Relaxed crystal structures

Lu2RhHg (P4/mmm), relaxed in r2SCAN:
{"group": "P4/mmm", "cell": {"a": 3.386, "c": 7.379}, "sites": [["Lu", "2g", 0, 0, 0.223], ["Rh", "1c", 0.5, 0.5, 0], ["Hg", "1d", 0.5, 0.5, 0.5]]}

Rh2InGa (P4/mmm), relaxed in PBEsol:
{"group": "P4/mmm", "cell": {"a": 2.991, "c": 6.625}, "sites": [["Rh", "2g", 0, 0, 0.2764], ["In", "1c", 0.5, 0.5, 0], ["Ga", "1d", 0.5, 0.5, 0.5]]}

Rh2CdGa (P4/mmm), relaxed in r2SCAN:
{"group": "P4/mmm", "cell": {"a": 3.035, "c": 6.451}, "sites": [["Rh", "2g", 0, 0, 0.2792], ["Cd", "1c", 0.5, 0.5, 0], ["Ga", "1d", 0.5, 0.5, 0.5]]}
